Relaxed surfaces of CsS5Se4 (P-1)

Miller indices refer to the conventional cell with roughly a = 9.2 Å, b = 20.8 Å, c = 6.6 Å, alpha = 81.3°, beta = 94.6°, gamma = 73.5°. A slab's termination, or an adsorbate's site, needn't be the most stable one. Unless it was free, the lattice is the bulk crystal's, which may come from another functional.

A (010) slab (4 Cs, 20 S and 16 Se atoms), relaxed in r2SCAN+rVV10 with the first 20 atoms held:
40
Lattice="6.5672 0 0 -0.8706 9.1811 0 0 0 35.0565" pbc="T T F"
Se 1.534 3.51 12.841
Se 6.027 2.774 13.616
Cs 4.222 6.324 14.708
S 2.498 0.328 14.837
S 0.987 5.437 15.458
S 4.159 0.998 15.825
S 0.323 8.626 16.233
S 3.852 2.883 16.556
S 1.278 6.901 16.845
Cs 0.554 2.668 17.64
Se 5.295 5.986 18.292
Se 3.232 5.085 19.01
Se 3.659 2.799 19.385
S 4.749 9.17 19.752
S 2.782 8.667 19.854
Se -0.636 7.318 20.128
Se 0.119 4.136 21.447
S 3.269 2.787 21.721
S 1.302 2.284 21.822
Se 2.392 8.655 22.19
Se 3.91 2.951 8.333
Se 1.758 2.135 8.724
Se 1.123 9.084 9.404
S 3.434 6.179 9.808
S 1.456 5.806 10.134
Se 4.484 4.256 10.193
S 0.909 9.163 11.609
Se 5.235 1.446 11.833
S 5.526 8.749 12.074
Se 1.223 5.808 12.38
Se 2.821 6.372 22.569
Se 0.749 5.469 23.279
Cs 5.508 8.723 23.96
S 4.836 4.601 24.807
S 2.209 8.528 25.037
S 5.693 2.78 25.312
S 2.755 1.169 25.894
S 5.209 5.972 26.25
Cs 1.96 4.971 26.689
S 4.479 1.871 26.763

A (1-20) slab (12 Cs, 60 S and 48 Se atoms), relaxed in r2SCAN+rVV10:
120
Lattice="6.5672 0 0 -1.284 31.1624 0 0 0 34.0209" pbc="T T F"
S 4.849 1.828 7.994
S 0.272 1.63 8.337
S 3.87 17.649 8.517
Se 3.368 29.517 8.674
S -0.702 17.541 8.878
Se 3.803 14.162 9.153
Se 3.786 0.416 9.373
S 4.757 26.063 9.488
S 5.263 10.697 9.761
Se 2.886 16.189 9.898
Se 5.331 29.311 9.932
S -0.505 23.013 10.018
Se 0.782 2.965 10.09
S 4.361 24.153 10.084
S 4.628 8.824 10.276
Se 5.799 13.963 10.345
Cs 1.489 26.605 10.509
Se -0.343 18.829 10.705
Cs 2.026 11.176 10.815
S 1.287 6.453 11.239
Cs 4.454 4.787 11.524
Se 4.882 27.793 11.681
S 0.607 23.347 11.764
Se 0.348 1.497 11.881
Se 5.355 12.414 12.076
Cs 3.251 20.52 12.15
S 0.743 8.163 12.225
S 5.218 8.377 12.193
Se 1.769 30.213 12.41
S 1.163 4.857 12.508
Se -0.664 17.274 12.457
Se 2.449 1.282 12.918
Se 2.19 14.97 12.973
S -0.07 20.446 13.28
S -0.432 22.449 13.308
Se 1.396 17.126 13.539
S 5.191 29.347 13.485
S 5.621 13.898 13.853
S 2.826 25.971 13.876
S 0.588 29.064 13.911
S 4.787 25.677 14.32
S 3.219 10.602 14.358
S 1.006 13.702 14.383
S 4.979 1.509 14.641
S 4.572 3.498 14.787
Se 2.672 7.068 14.769
S 5.194 10.426 14.852
Se 2.114 22.675 15.03
Se 1.62 24.945 15.435
Se 4.839 6.723 15.593
Se 2.086 9.196 15.652
S 3.547 19.165 15.71
Cs 1.252 3.321 16.026
S 3.953 0.503 16.122
S 5.037 16.183 16.145
Se 5.123 27.22 16.09
Se 4.17 22.396 16.165
S 3.28 17.226 16.301
Se 5.418 11.796 16.657
Cs 0.279 19.699 16.701
Cs 1.978 28.431 17.32
Se 4.691 5.172 17.364
S -1.022 30.905 17.72
S 5.072 0.785 17.876
S -0.411 16.465 17.899
Se 3.702 20.911 17.931
Se 4.655 25.734 17.856
Cs 2.29 13.647 17.995
S 5.278 28.966 18.311
Se 1.456 7.772 18.369
Se 5.27 10.245 18.428
Se 0.638 23.186 18.586
Se 0.143 25.455 18.991
S 4.915 6.542 19.169
S 5.537 13.47 19.234
Se 0.87 9.9 19.252
S 5.13 15.459 19.38
S 2.536 3.266 19.638
S 0.323 6.366 19.663
S 4.038 22.454 19.701
S 1.67 19.067 20.11
S -0.568 22.159 20.145
S 4.488 3.07 20.168
S 3.634 18.784 20.536
Se 0.862 31.005 20.482
S 2.69 25.681 20.713
S 2.328 27.685 20.741
Se 1.352 1.998 21.048
Se 1.093 15.686 21.102
S 2.379 12.111 21.513
Se 0.489 17.918 21.611
Se 2.922 30.857 21.564
S 4.891 8.591 21.828
S 2.799 8.805 21.796
Se 4.755 4.554 21.945
Cs -0.993 27.61 21.871
Se 3.194 15.471 22.14
Se 3.944 20.337 22.34
S 1.651 24.783 22.257
Cs 5.655 12.181 22.496
S 2.255 10.515 22.782
Cs 1.516 5.792 23.206
Se 2.601 29.302 23.316
Cs 0.768 21.525 23.512
Se 4.31 3.005 23.676
S 5.481 8.144 23.745
Se 2.76 14.003 23.931
S 4.464 23.977 23.937
S 2.763 25.117 24.003
Se 0.656 0.779 24.123
Se 3.494 18.819 24.089
S 4.846 6.271 24.26
S 4.068 22.067 24.532
Se -0.245 16.552 24.648
Se 6.307 2.806 24.868
S 2.96 30.589 25.143
Se 5.457 18.613 25.347
S 4.955 30.482 25.504
S 3.269 15.338 25.684
S 5.26 15.14 26.027

A (001) slab (8 Cs, 40 S and 32 Se atoms), relaxed in r2SCAN+rVV10 with the first 26 atoms held:
80
Lattice="9.2223 0 0 -3.8065 20.0854 0 0 0 29.1193" pbc="T T F"
S 7.269 5.324 12.248
S -0.524 6.766 12.424
S 1.886 17.175 12.636
S 5.461 6.066 12.915
S -0.019 16.479 12.892
S 2.645 0.498 13.534
Cs 2.192 4.741 13.491
Cs 5.277 15.479 13.645
S 5.2 10.429 13.659
Se 1.984 8.892 13.842
Se 4.839 19.19 14.032
Se 0.69 1.045 14.455
Se 3.173 10.829 14.495
Se 0.383 12.726 14.625
Se 6.673 2.424 14.665
Se 7.939 4.364 15.087
Se 1.572 14.662 15.277
Cs 7.501 8.075 15.474
S -1.644 13.125 15.46
S 4.717 2.97 15.585
Cs 1.364 18.814 15.628
S 3.575 7.076 16.228
S -1.905 17.488 16.204
S 1.67 6.379 16.483
S 4.08 16.789 16.695
S 5.509 18.23 16.871
Se 7.327 1.009 8.27
Se -0.453 2.849 8.388
Se 0.906 11.659 8.376
Se 2.274 13.509 8.869
S 5.402 1.772 9.063
Cs -0.807 6.595 9.181
S -1.072 12.189 9.213
Cs 2.145 17.441 9.213
S 4.31 5.952 9.718
S -1.22 16.426 9.726
S 2.45 5.135 9.864
S 4.809 15.623 10.199
S -3.052 17.135 10.317
Se 2.461 2.484 10.688
Se 0.158 2.929 10.653
S 5.662 2.03 11.064
Se 5.07 12.765 11.129
Se 2.768 13.263 11.138
S -0.894 11.974 11.238
S 4.7 7.194 11.299
S -0.509 15.259 11.318
S 2.352 0.258 11.543
Se 1.411 9.345 11.623
S 5.02 10.555 11.634
Se -0.919 9.76 11.651
Se 4.148 19.529 11.795
Se 1.814 19.876 11.886
Se 1.742 3.679 17.233
Se -0.592 4.026 17.324
S -1.464 13 17.485
Se 4.475 13.795 17.468
Se 2.145 14.209 17.497
S 5.011 3.211 17.576
S 4.065 8.296 17.801
S -1.144 16.36 17.82
S 4.45 11.58 17.882
Se 0.788 10.292 17.982
Se -1.514 10.789 17.991
S 1.701 1.439 18.055
Se 4.902 0.984 18.432
Se 7.205 0.54 18.466
S 6.608 6.419 18.803
S -1.253 7.931 18.921
S 1.106 18.419 19.256
S 4.776 7.129 19.394
S -0.754 17.603 19.402
Cs 1.411 6.113 19.906
S 4.628 11.365 19.906
Cs 4.363 16.959 19.939
S 1.96 1.696 20.056
Se 1.282 10.046 20.25
Se 7.815 0.62 20.731
Se 2.65 11.895 20.744
Se 0.035 2.46 20.85

A (041) slab (12 Cs, 60 S and 48 Se atoms), relaxed in r2SCAN+rVV10:
120
Lattice="9.2223 0 0 -1.3266 30.0252 0 0 0 28.0146" pbc="T T F"
Se 6.226 18.509 7.963
Se 5.676 22.887 7.979
S 0.794 29.023 8.087
S 2.818 28.952 8.095
Se 1.862 3.352 8.478
Se 3.99 18.937 8.503
S 6.015 13.177 8.589
S 0.695 19.368 8.834
Se 1.574 7.908 8.896
S 3.722 22.338 8.87
Se 8.871 3.936 9.02
Cs 8.206 0.202 9.058
S 0.711 11.852 9.1
S 0.02 13.808 9.183
Se 6.868 16.556 9.162
Cs 0.899 25.68 9.155
S 5.627 4.456 9.551
S 8.792 7.328 9.633
Se 2.508 1.497 9.749
Cs 3.355 15.086 9.706
S 5.455 26.375 9.714
Se 6.912 23.411 9.891
S 7.329 13.731 10.007
S 4.034 20.636 9.959
S 3.518 29.067 10.026
S 0.847 17.838 10.161
Se 0.74 21.275 10.191
Cs 6.425 10.316 10.507
S 7.188 27.17 10.487
S 5.778 2.705 10.6
S -0.232 5.526 10.575
Se 7.642 21.298 10.599
S 3.858 27.098 10.768
Se 2.74 8.336 10.886
S 1.262 11.287 10.999
Se 8.046 17.449 11.006
Se 5.659 6.052 11.137
S 3.151 11.972 11.395
Se 3.82 2.42 11.584
Se 3.342 6.178 11.58
S 0.601 23.486 11.969
Se 0.063 29.132 12.271
Se 4.751 17.896 12.352
S 2.488 24.04 12.521
Se 5.354 13.93 12.839
Se 6.986 29.351 12.798
Se 0.636 26.964 12.93
Se 1.127 3.281 13.007
Se 3.031 14.065 13.204
Cs 6.205 25.213 13.165
S 5.251 8.29 13.276
S 2.8 17.492 13.349
S -0.234 14.564 13.365
S 5.425 21.587 13.401
S 8.265 2.697 13.515
S -0.031 7.09 13.579
Cs 0.319 20.276 13.635
S 3.686 29.649 13.586
S 8.465 9.072 13.66
Se 6.007 11.898 13.847
Se 6.065 18.628 14.167
S 8.385 0.877 14.429
Cs 2.531 10.25 14.379
S 3.607 21.454 14.354
S 2.88 23.436 14.436
S 3.807 27.828 14.5
S 6.646 8.939 14.613
S 3.083 15.961 14.65
S 0.049 13.034 14.666
S 6.82 22.236 14.738
Cs 5.867 5.313 14.849
Se -0.182 16.461 14.811
Se 1.723 27.244 15.008
Se 2.214 3.561 15.085
Se 5.086 1.175 15.217
Se 6.718 16.595 15.176
S 0.361 6.486 15.494
Se 2.786 1.393 15.743
Se 7.32 12.629 15.663
S 2.248 7.04 16.046
Se -0.492 24.348 16.435
Se -0.971 28.106 16.43
S -0.301 18.554 16.62
Se 6.413 24.474 16.878
Se 4.026 13.077 17.008
S 1.587 19.238 17.016
Se 0.109 22.19 17.129
S 8.214 3.428 17.246
Se 4.429 9.228 17.415
S 3.081 24.999 17.44
S 6.293 27.821 17.415
S 4.884 3.355 17.528
Cs 5.646 20.21 17.508
Se 2.11 9.251 17.824
S 2.002 12.688 17.854
S 8.553 1.459 17.989
S 4.742 16.795 18.008
Se 5.159 7.115 18.123
S 8.038 9.89 18.056
S 6.616 4.151 18.301
Cs -0.506 15.439 18.309
Se 0.341 29.029 18.266
S 3.28 23.198 18.381
S 6.445 26.069 18.464
S 2.829 16.718 18.832
Cs 1.95 4.846 18.86
Se 5.203 13.97 18.853
S 2.138 18.674 18.915
Cs 5.192 0.298 18.957
Se 3.2 26.59 18.995
S 8.349 8.188 19.145
Se 1.275 22.617 19.119
S 2.155 11.158 19.181
S 6.056 17.349 19.426
Se 8.081 11.589 19.511
Se 0.987 27.174 19.537
S 2.055 1.503 19.928
S 0.031 1.574 19.919
Se 6.396 7.639 20.036
Se 5.846 12.017 20.051

A (01-1) slab (8 Cs, 40 S and 32 Se atoms), relaxed in r2SCAN+rVV10 with the first 42 atoms held:
80
Lattice="9.2223 0 0 -4.4265 22.195 0 0 0 32.1137" pbc="T T F"
Se 7.944 1.455 13.002
Cs 2.192 7.025 13.082
S -1.149 19.397 13.848
Cs -1.721 10.792 14.013
Se 2.11 17.319 14.169
Se 4.435 16.903 14.284
S 2.645 2.978 14.353
S -1.475 16.146 14.499
S 1.266 21.65 14.482
Se -1.283 7.128 14.719
Se 6.673 5.148 14.877
S -0.639 21.058 14.928
S 3.575 10.054 15.024
Se 0.69 3.768 15.075
Se 8.645 1.788 15.234
S 1.67 9.461 15.47
S 4.411 14.965 15.453
S 4.717 5.939 15.599
Se -1.499 14.209 15.669
Se 0.826 13.792 15.784
Cs 4.657 20.32 15.939
S 4.085 11.715 16.105
Cs 5.17 1.891 16.871
Se 1.734 7.032 16.935
Se -0.581 7.461 16.951
S -1.144 11.627 17.297
S 5.032 6.76 17.432
S 4.58 15.491 17.417
S 6.649 10.196 17.546
Se -0.237 17.969 17.675
Se 0.952 20.011 17.738
S 1.901 0.789 17.806
S 4.841 11.099 17.97
Se 1.364 14.073 18.038
Se 2.553 16.115 18.101
S 0.093 1.693 18.229
S 1.71 5.129 18.344
S -2.264 18.593 18.359
S 7.886 0.262 18.479
Se 7.324 4.428 18.825
Se 5.008 4.857 18.841
Cs 1.572 9.998 18.905
Cs -0.897 7.201 8.499
Se -0.395 3.491 8.733
S 4.37 6.816 8.929
Se 7.328 1.766 9.241
S 2.487 6.201 9.389
S 5.42 2.798 9.693
S 4.84 8.53 9.958
Se 0.181 4.365 10.841
Se 2.486 3.985 11.036
Cs 1.453 20.829 11.154
S 5.66 3.681 11.511
S -0.487 8.686 11.456
S 7.364 7.219 11.749
S 5.471 8.047 11.899
Se 0.366 14.965 11.913
Se 1.64 16.939 11.913
S -1.885 19.984 11.966
S -3.699 20.879 12.29
S 2.356 2.134 12.537
S -1.648 15.655 12.529
S 4.124 19.436 12.635
Se 5.608 1.785 12.987
S 2.685 0.159 19.668
Se 1.471 20.262 19.995
S 2.047 5.926 20.182
Se 3.76 19.718 20.154
S 5.033 2.492 20.386
S -2.143 18.794 20.389
S 3.167 1.798 20.81
Se 0.109 6.827 20.807
Se 7.943 4.964 21.027
Se -2.356 16.759 21.234
S 3.642 17.714 21.169
Se -0.139 16.003 21.371
Cs 8.282 1.265 21.543
S 3.61 18.047 23.177
Se 0.482 16.334 23.599
Se 1.49 18.435 23.701

A (011) slab (8 Cs, 40 S and 32 Se atoms), relaxed in r2SCAN+rVV10 with the first 40 atoms held:
80
Lattice="9.2223 0 0 -3.1865 19.9929 0 0 0 32.1302" pbc="T T F"
S 7.578 9.03 12.664
Se 1.572 10.545 12.986
S -1.161 16.712 13.242
S 4.085 3.777 13.29
Se 4.839 15.232 13.264
S 6.649 1.702 13.577
S 8.078 3.01 14.208
Se 0.826 5.652 14.24
Se 6.105 16.934 14.289
S 4.841 2.19 14.447
Se 7.723 6.058 14.389
Cs 1.572 0.749 14.566
S 7.747 8.314 14.566
S 4.411 6.798 14.654
Cs 1.364 14.362 14.655
Se 4.435 9.054 14.832
S -1.905 12.922 14.773
Se 2.866 18.171 14.932
Se 2.11 9.46 14.981
S 4.08 12.101 15.013
S 5.509 13.41 15.644
S -1.149 11.335 15.931
S 0.911 18.393 15.979
Se 4.133 19.872 15.956
Se 1.364 4.567 16.235
S 4.58 6.081 16.556
Cs 6.881 3.269 17.517
Se 2.553 6.191 17.476
Se 3.517 15.285 17.721
S -2.096 16.136 17.738
Se -2.072 18.504 17.701
S -0.639 12.056 17.776
S 1.266 12.797 17.759
S 1.05 1.338 17.926
S 2.955 2.08 17.909
S 1.226 17.993 17.947
Se 1.201 15.625 17.984
Se 4.835 18.843 17.965
Se -0.237 7.945 18.21
Cs 4.657 10.867 18.168
Cs 2.333 15.003 8.097
S 4.918 12.847 8.305
S -1.191 14.068 8.301
Se 3.523 18.875 8.406
S 6.105 14.337 8.995
Se 8.166 0.579 9.101
S -0.368 12.434 9.315
S 1.603 19.363 9.398
Cs 7.78 3.849 11.05
S 0.106 12.978 11.241
Se 4.171 16.281 11.247
Se -1.342 19.494 11.181
S 1.833 2.29 11.266
S 1.984 13.795 11.292
S -1.451 17.117 11.278
Se 5.577 19.935 11.28
S 3.685 3.123 11.388
Se 1.832 16.558 11.42
S 1.857 18.952 11.374
Cs 5.393 11.998 11.579
Se 0.384 8.923 11.768
S 6.997 8.101 19.162
Se 0.985 9.652 19.293
S -1.764 15.695 19.692
S 3.438 2.786 19.769
Se 4.154 14.359 19.777
S 5.985 0.704 20.148
Se 0.226 4.6 20.575
S 7.372 2.072 20.747
Se 5.511 16.005 20.729
Se 7.155 5.069 20.779
S 3.851 5.894 20.809
S 4.16 1.2 20.944
S 7.201 7.33 21.038
Cs -2.395 19.938 21.046
Se 3.965 8.098 21.097
Se 1.717 8.743 21.317
Se 0.766 3.62 22.63
S 4.079 5.033 22.649
Se 2.121 5.228 23.662

A (120) slab (8 Cs, 40 S and 32 Se atoms), relaxed in r2SCAN+rVV10 with the first 32 atoms held:
80
Lattice="6.5672 0 0 1.8006 23.4618 0 0 0 31.0423" pbc="T T F"
S 4.219 21.412 12.733
S 5.702 10.88 12.787
Se 1.685 12.592 12.779
Se 4.285 0.768 13.038
Se 6.36 1.818 13.242
Se 3.749 13.682 13.151
S 3.712 17.204 13.628
S 6.217 5.314 13.734
S 1.613 5.864 13.805
S 5.679 17.56 13.997
Cs 2.759 9.39 14.424
S 3.911 21.812 14.714
S 5.994 10.499 14.768
Se 3.322 15.229 14.875
Se 6.054 3.417 14.958
Cs 7.181 20.783 15.116
Cs 6.426 13.829 15.926
Se 5.752 7.732 16.085
Se 3.718 19.383 16.167
S 5.812 0.651 16.275
S 3.129 12.8 16.328
Cs 2.48 1.76 16.618
S 1.361 17.051 17.045
S 3.627 5.286 17.237
S 5.59 5.835 17.308
S 3.328 17.408 17.414
Se 5.447 9.332 17.801
Se 3.291 20.929 17.891
Se 0.954 10.381 18.004
S 6.104 0.27 18.255
S 2.821 13.199 18.31
Se 5.355 22.02 18.263
Se 0.267 2.767 8.344
Cs 6.597 9.104 8.272
Se 4.765 14.058 8.468
S 1.916 19.214 8.529
S 3.351 8.287 8.832
S 2.39 11.758 9.417
Cs 5.167 20.247 9.362
S 4.581 0.414 9.495
S 6.552 0.966 9.592
S 4.378 12.237 9.679
Se 6.51 4.622 9.756
Se 4.283 15.867 9.87
Se 2.053 5.491 10.261
S 2.254 18.612 10.417
Se 6.379 16.818 10.477
Se 1.228 13.245 10.569
S 3.514 8.501 10.853
Se 3.464 1.615 10.996
S 5.27 7.803 11.602
S 6.666 9.45 11.676
S 2.466 21.707 11.7
S 7.926 19.934 11.759
Se 2.685 4.576 12.349
Se 6.817 16.142 12.693
Se 6.79 18.47 18.349
Se 2.554 6.574 18.694
S 4.574 12.905 19.342
S 5.681 14.677 19.283
S 5.141 1.7 19.367
S 6.537 3.347 19.441
Se 1.775 9.534 20.047
S 1.725 2.649 20.189
Se 5.812 21.366 20.474
S 4.785 15.999 20.626
Se 7.228 17.793 20.565
Se 3.186 5.658 20.782
Se 2.757 18.744 21.173
Se 5.297 6.527 21.286
S 2.662 22.374 21.363
S 5.255 10.183 21.451
S 7.225 10.736 21.548
S 4.65 22.853 21.626
Cs 1.873 14.365 21.68
S 1.889 2.862 22.21
S 5.124 15.397 22.513
Se 2.275 20.554 22.574
Se 4.972 8.382 22.698
Cs 5.209 2.045 22.77

A (20-1) slab (12 Cs, 60 S and 48 Se atoms), relaxed in r2SCAN+rVV10 with the first 50 atoms held:
120
Lattice="15.3196 0 0 -9.4656 19.9621 0 0 0 29.3854" pbc="T T F"
Se 9.726 11.286 12.393
S 6.3 4.029 12.535
S 1.806 5.141 12.515
S -0.525 10.924 12.481
S 11.876 0.786 12.646
S -0.765 18.63 12.842
S -3.684 8.492 13.007
S -6.014 14.275 12.972
S 4.811 15.387 12.953
Se 1.385 8.129 13.095
S 0.695 3.628 13.31
S 1.26 10.379 13.305
Se 4.607 18.195 13.297
S 13.752 0.578 13.4
Se 3.285 2.085 13.897
Se 6.487 12.282 13.922
S 2.196 13.513 13.936
Cs -2.893 13.362 14.086
S 0.623 14.906 14.056
Cs 9.069 2.705 14.171
Se 5.027 10.439 14.171
Se 1.977 0.172 14.321
Se 5.477 1.302 14.308
Se 8.589 11.424 14.462
S 3.928 14.428 14.528
S 12.44 4.441 14.858
Se 7.779 7.445 14.924
Se -4.428 17.567 15.078
Se -0.928 18.697 15.065
Se -3.978 8.43 15.215
Cs 7.3 16.164 15.214
S 0.426 3.963 15.329
Cs 3.942 5.507 15.3
S -1.147 5.356 15.45
Se 9.882 6.587 15.463
Se -2.236 16.785 15.489
S 2.616 18.292 15.985
Se 11.762 0.674 16.088
S -0.211 8.49 16.08
S 0.353 15.241 16.076
Se -0.336 10.74 16.29
S 11.557 3.482 16.433
S 7.063 4.594 16.413
S 4.732 10.377 16.378
S 1.814 0.239 16.543
S 4.492 18.083 16.74
S 1.573 7.946 16.905
S -0.757 13.729 16.87
S -5.251 14.84 16.851
Se 6.642 7.583 16.993
Se 1.099 1.669 8.093
S -7.758 19.5 8.209
S 5.082 9.176 8.513
Se 4.732 11.372 8.54
S 12.46 5.096 8.595
S 10.74 4.141 9.024
S -5.92 19.348 9.075
S -0.367 14.708 9.385
S 6.814 8.752 9.495
Se 13.045 2.522 9.607
Se 1.391 12.813 9.978
S -4.713 15.023 10.013
Se 0.019 2.184 10.121
Cs 3.739 3.27 10.291
Se -0.112 11.057 10.279
S -3.304 13.505 10.329
Se 12.05 0.414 10.476
Cs 7.014 13.628 10.48
Se 3.76 11.913 10.588
S 7.161 5.017 10.964
S -1.616 14.49 10.952
S 10.38 4.152 11.083
Se 2.648 8.06 11.102
Se 5.579 18.192 11.149
Cs 1.943 16.679 11.272
Se -6.225 19.216 11.286
S 9.027 5.681 11.501
Se -7.562 17.297 11.474
Cs -1.564 5.791 11.697
Se 6.269 8.789 11.664
Se 4.666 7.072 11.758
S -5.005 15.713 11.94
S 9.886 9.05 12.125
S -2.63 18.832 12.073
Se 6.478 1.228 12.175
Se -5.429 17.641 17.21
S 3.679 0.037 17.313
S 6.482 9.82 17.261
S 6.054 3.156 17.445
Se -3.618 11.798 17.628
Se 10.099 10.08 17.721
Cs 2.613 13.078 17.689
Se 8.61 1.573 17.911
S 7.342 13.188 17.885
Cs -0.894 2.19 18.113
Se -2.192 19.615 18.1
Se 10.789 0.677 18.236
Se -1.599 10.81 18.283
S 5.989 14.717 18.303
S 2.665 4.379 18.433
S -6.112 13.853 18.422
Se -2.711 6.956 18.798
Cs 9.355 5.241 18.906
Se 4.318 18.455 18.909
S 4.353 5.364 19.056
Se 1.161 7.813 19.106
Cs -2.691 15.6 19.095
Se 1.029 16.685 19.264
S 5.761 3.846 19.372
Se -0.342 6.056 19.407
Se 3.323 16.347 19.778
S 9.555 10.118 19.89
S 1.416 4.162 20.001
S -2.497 19.483 20.31
S 5.628 14.728 20.362
Se 11.636 7.497 20.846
S 3.908 13.773 20.79
S -4.033 9.693 20.872
S -0.659 19.332 21.177
Se -0.05 17.2 21.292

A (121) slab (20 Cs, 100 S and 80 Se atoms), relaxed in r2SCAN+rVV10:
200
Lattice="11.8158 0 0 -1.0024 20.2204 0 0 0 42.7571" pbc="T T F"
S 8.425 7.393 7.974
Se 2.63 20.124 8.343
S 1.528 0.446 8.77
S 2.803 13.891 9.057
S 6.804 7.174 9.184
S 10.27 4.145 9.345
Se 10.212 7.393 9.273
Se 6.654 5.006 9.622
Se 10.509 9.699 9.756
Se -0.776 17.569 9.771
Se 1.094 15.923 9.885
S 6.056 13.808 9.977
Se 4.804 0.894 10.105
S 4.248 14.674 10.272
S -0.079 19.583 10.4
Cs 8.977 1.09 10.625
S -0.01 4.411 10.638
S 6.227 12.007 11.155
Se 8.174 4.695 11.387
Cs 3.489 4.266 11.607
Cs 9.218 14.571 11.601
Cs 2.545 11.761 11.688
Se 9.446 10.011 11.808
Se 3.319 19.498 11.795
Se 1.011 15.189 12.135
S 5.387 16.749 12.469
S 11.291 4.001 12.584
Se 5.414 19.046 12.803
S 1.687 1.528 12.936
S 11.472 1.952 13.03
S 5.846 12.443 13.117
S 8.799 18.668 13.147
S 6.432 1.589 13.175
S 10.749 7.034 13.322
Se 6.832 4.854 13.394
Se 11.067 9.264 13.353
S -0.479 12.338 13.358
Se 4.918 8.57 13.526
S 2.701 8.745 13.503
Se 2.125 16.768 13.54
Se -0.87 18.174 13.476
S 4.164 16.062 13.955
S 7.507 13.01 14.166
S 8.164 1.762 14.256
Se 7.489 6.905 14.348
S 2.644 2.593 14.387
Se 7.626 15.855 14.665
Se 2.094 5.655 14.816
S 0.456 13.405 14.827
S 7.844 18.188 14.877
S 9.601 6.583 14.956
S 1.978 7.876 15.199
S 2.311 12.59 15.2
Se -0.273 19.687 15.165
Se 5.617 10.01 15.27
Cs 3.493 20.126 15.665
Se 4.204 5.212 15.797
Se 9.587 15.18 15.776
S 7.755 2.803 15.976
Cs 9.95 10.957 16.361
Cs -0.113 2.944 16.53
S 2.011 10.925 16.459
Cs 5.278 13.708 16.835
Se 10.876 18.566 17.12
Se 5.12 8.835 17.234
S 7.32 1.378 17.452
Se 3.787 3.857 17.658
S 7.123 5.888 17.805
Se 8.918 14.167 17.803
S 9.154 0.526 17.882
S 0.841 15.616 17.905
S 11.419 7.771 18.051
Se 7.196 8.15 18.113
S 4.564 17.613 18.122
Se 1.115 17.936 18.097
S 2.28 0.552 18.341
S 1.611 11.592 18.348
Se 6.756 17.28 18.358
S 7.137 11.16 18.506
Se 1.707 7.331 18.64
S 10.106 1.703 19.249
Se 10.079 4.84 19.294
S 3.364 11.993 19.321
S 3.88 1.141 19.463
Se 4.216 5.268 19.504
Se 9.618 15.681 19.473
S 6.452 5.163 19.585
S 10.24 7.067 19.564
Se 3.441 14.771 19.72
S -0.052 15.126 19.663
S 3.682 17.132 19.889
S 8.08 12.189 19.992
Se 7.278 18.825 20.059
S 10.026 11.531 20.182
Se 0.185 4.104 20.468
Se 2.066 8.748 20.492
Se 5.494 14.219 20.735
Cs -0.791 19.401 20.79
S 3.279 1.794 21.311
Cs 7.286 1.999 21.367
Cs 5.904 9.641 21.391
S 9.911 9.847 21.447
Cs 1.163 12.46 21.967
Se 6.694 17.642 22.022
Se 11.124 2.893 22.266
Se 1.189 7.536 22.289
S 3.164 0.109 22.575
Se 4.909 13.036 22.698
S 4.107 19.671 22.765
S 8.506 14.728 22.868
Se 8.746 17.09 23.037
S 0.424 16.735 23.094
S 2.95 4.574 23.193
S 6.738 6.477 23.173
Se 8.974 6.372 23.253
S 9.31 10.499 23.294
Se 2.569 16.18 23.284
S 8.824 19.867 23.436
Se 3.111 6.8 23.463
S 3.084 9.938 23.508
Se 11.483 4.31 24.118
S 6.053 0.481 24.251
S 11.579 0.048 24.41
S 10.91 11.088 24.416
Se 5.432 14.581 24.399
Se 5.994 3.491 24.644
S 7.624 14.248 24.635
S 1.771 3.869 24.706
Se 11.072 13.925 24.66
S 4.036 11.114 24.875
S -0.47 16.245 24.852
S 6.067 5.752 24.952
Se 3.269 17.694 24.954
Se 9.403 7.784 25.099
S 5.87 10.262 25.305
Se 8.07 2.805 25.523
Se 1.311 13.295 25.638
Cs 6.909 18.153 25.922
Cs 1.487 8.697 26.227
S 11.179 0.716 26.298
Cs 3.24 0.684 26.396
S 5.435 8.837 26.781
Se 8.986 6.429 26.96
Se 2.601 16.681 26.981
Cs 8.695 11.735 27.092
Se 7.573 1.63 27.487
S 11.212 3.764 27.558
Se 0.645 12.174 27.592
S 9.876 19.271 27.557
S 3.589 5.057 27.801
Se 11.096 5.985 27.941
S 4.344 13.673 27.88
S -0.084 18.455 27.93
Se 4.562 16.006 28.092
Se 5.701 4.735 28.409
S 10.546 9.047 28.37
S 5.026 9.878 28.501
S 4.681 18.851 28.591
S 8.024 15.799 28.803
Se 8.272 3.071 29.231
Se 10.063 15.093 29.217
S 10.489 2.895 29.254
Se 1.242 13.687 29.281
Se 2.123 2.376 29.404
S 2.441 4.607 29.435
Se 6.358 6.786 29.364
S 0.851 19.523 29.399
S 6.758 10.051 29.582
S 3.388 13.193 29.61
S 6.341 19.418 29.64
S 1.718 9.688 29.727
S -0.313 10.112 29.821
Se 6.774 12.815 29.954
S 1.899 7.639 30.174
S 6.801 15.112 30.289
Se -0.639 16.672 30.622
Se 3.744 1.629 30.949
Se 8.869 12.363 30.962
Cs 9.701 7.374 31.15
Cs 9.642 20.1 31.069
Cs 2.97 17.29 31.156
Se 5.016 6.945 31.37
S 5.961 19.854 31.602
S 1.384 7.23 32.119
Cs 4.213 10.55 32.132
S 0.451 12.278 32.358
S 7.939 17.187 32.485
Se 8.386 10.746 32.652
S 6.131 18.053 32.78
Se -0.723 15.938 32.872
Se 2.681 1.942 33.001
Se 1.148 14.292 32.986
Se 6.536 6.634 33.135
S 2.92 7.496 33.413
Se 2.978 4.247 33.484
S 6.386 4.466 33.573
S 9.384 17.969 33.7
S -0.154 11.194 33.987
Se 9.558 11.737 34.414
S 4.765 4.248 34.783
